Relaxed point defects in TiNbMoN3 (R3)

Each is one defect in a periodic cell, named by the atoms that it adds and removes. Nearby atoms may have rearranged, and its site needn't be the most stable one. Unless it was free, the lattice is the bulk crystal's, which may come from another functional.

One interstitial H atom (HMo7N21Nb7Ti7), relaxed in r2SCAN with the lattice free:
43
Lattice="7.5219 1.4482 2.8051 -12.5368 4.343 0.0017 -10.0304 -8.6888 0.0031" pbc="T T T"
N -5.891 -7.256 1.392
N -8.377 -5.794 1.392
N -15.925 -4.336 1.393
N -10.91 -4.336 1.387
N -5.893 -4.339 1.393
N -13.419 -2.913 1.391
N -8.395 -2.937 1.402
N -3.387 -2.915 1.398
N -15.9 -1.457 1.393
N -10.918 -1.46 1.412
N -5.87 -1.451 1.39
N -0.842 -1.474 1.38
N -13.415 0.007 1.393
N -8.388 0.027 1.404
N -3.418 0.005 1.371
N 1.636 0.012 1.392
N -10.907 1.433 1.389
N -5.898 1.431 1.391
N -0.859 1.444 1.379
N -8.374 2.893 1.391
N -3.362 2.897 1.392
Mo -5.05 -5.799 2.806
Nb -7.56 -4.352 2.795
Nb -2.542 -4.355 2.791
Ti -15.081 -2.905 2.783
Ti -10.067 -2.903 2.786
Ti -5.053 -2.907 2.783
Ti -0.031 -2.906 2.783
Mo -12.574 -1.451 2.807
Mo -7.559 -1.456 2.803
Mo -2.573 -1.492 2.804
Mo 2.478 -1.454 2.804
Nb -10.063 -0.006 2.794
Nb -5.059 -0.002 2.794
H -1.755 -0.002 2.794
Nb 0.017 -0.001 2.792
Nb 4.977 -0.005 2.789
Ti -7.554 1.443 2.783
Ti 2.475 1.448 2.779
Ti -2.575 1.508 2.781
Mo -5.052 2.894 2.802
Mo -0.034 2.892 2.802
Nb -2.541 4.348 2.791
